Relaxed structures: Fm-3m La(111) on Fm-3m Au(111)

7 cells of La(111) on 12 of Au(111), with [12-3] along [1-21]; the film is strained by +2.5% and +2.5% in the plane and −2.1% along its normal. The learned potential PET-MAD placed the film on the substrate, for up to three pairs of terminations. DFT then relaxed up to 6 Å on each side of the interface, with the rest of the substrate held and the rest of the film rigid, and the same atoms of each slab alone.

The interface (Au60La28), relaxed in r2SCAN+rVV10:
88
Lattice="0 10.0714 0 -8.722 -5.0357 0 0 0 34.56" pbc="T T F"
Au -8.721 -3.36 6.949
Au -7.267 -0.842 6.949
Au -4.359 -0.842 6.949
Au -8.721 1.676 6.949
Au -5.813 1.676 6.949
Au -2.906 1.676 6.949
Au -7.267 4.194 6.949
Au -4.359 4.194 6.949
Au -1.452 4.194 6.949
Au -5.813 6.712 6.949
Au -2.906 6.712 6.949
Au -1.452 9.229 6.949
Au -7.268 -2.522 9.377
Au -5.814 -0.004 9.377
Au -2.907 -0.004 9.377
Au -7.268 2.514 9.377
Au -4.361 2.514 9.377
Au -1.453 2.514 9.377
Au -5.814 5.032 9.377
Au -2.907 5.032 9.377
Au 0 5.032 9.377
Au -4.361 7.549 9.377
Au -1.453 7.55 9.377
Au 0 10.067 9.377
Au -7.268 -4.196 11.748
Au -5.815 -1.679 11.748
Au -2.907 -1.679 11.748
Au -7.268 0.839 11.748
Au -4.361 0.839 11.748
Au -1.454 0.839 11.748
Au -5.815 3.357 11.748
Au -2.907 3.357 11.748
Au 0 3.357 11.748
Au -4.361 5.875 11.748
Au -1.454 5.875 11.748
Au 0 8.393 11.748
Au -8.687 -3.372 13.974
Au -2.987 1.598 14.048
Au -7.253 -0.769 14.073
Au -7.18 4.148 14.086
Au -1.49 4.234 14.086
Au -5.757 6.73 14.115
Au -1.423 9.163 14.101
Au -4.358 -0.867 14.201
Au -8.695 1.675 14.176
Au -5.808 1.675 14.239
Au -4.349 4.191 14.184
Au -2.902 6.71 14.259
Au -1.487 2.335 16.233
Au -7.396 -2.346 16.367
Au -8.431 5.163 16.367
Au -2.506 -0.181 16.659
Au -6.106 0.039 16.748
Au -4.254 2.124 16.736
Au -3.05 4.754 16.728
Au -0.297 4.916 16.654
Au -5.69 5.427 16.702
Au -1.154 7.498 16.694
Au -4.256 -2.269 16.773
Au -7.014 2.782 16.784
La -6.456 -2.706 19.14
La -1.533 3.024 19.081
La -0.284 9.399 19.143
La -4.101 0.13 19.184
La -7.763 0.929 19.207
La -5.228 3.725 19.187
La -2.772 6.604 19.175
La -8.131 -1.455 22.046
La -1.905 0.736 22.013
La -4.412 -2.184 22.104
La -5.625 1.431 22.066
La -3.147 4.277 22.053
La -6.933 5.009 22.082
La -0.674 7.134 22.125
La -8.587 -3.674 25.103
La -6.095 -0.797 25.103
La -3.603 2.081 25.103
La -7.341 2.8 25.103
La -1.111 4.958 25.103
La -4.849 5.678 25.103
La -2.357 8.555 25.103
La -4.449 -2.236 27.819
La -8.187 -1.517 27.819
La -1.957 0.641 27.819
La -5.695 1.361 27.819
La -3.203 4.238 27.819
La -6.941 4.957 27.819
La -0.711 7.116 27.819

The strained slab of Fm-3m La(111) alone (La28), relaxed in r2SCAN+rVV10:
28
Lattice="0 10.0714 0 -8.722 -5.0357 0 0 0 21.6" pbc="T T F"
La -8.059 -3.282 6.348
La -5.568 -0.418 6.349
La -3.071 2.464 6.34
La -6.815 3.184 6.344
La -0.576 5.341 6.348
La -4.315 6.065 6.344
La -1.826 8.939 6.348
La -3.859 -1.819 9.136
La -7.599 -1.096 9.141
La -1.369 1.058 9.135
La -5.101 1.782 9.129
La -2.613 4.652 9.13
La -6.351 5.375 9.13
La -0.121 7.532 9.136
La -8.02 -3.223 12.303
La -5.528 -0.345 12.303
La -3.036 2.533 12.303
La -6.774 3.252 12.303
La -0.544 5.41 12.303
La -4.282 6.13 12.303
La -1.79 9.007 12.303
La -3.881 -1.785 15.018
La -7.62 -1.065 15.018
La -1.389 1.093 15.018
La -5.128 1.812 15.018
La -2.635 4.69 15.018
La -6.373 5.409 15.018
La -0.143 7.567 15.018
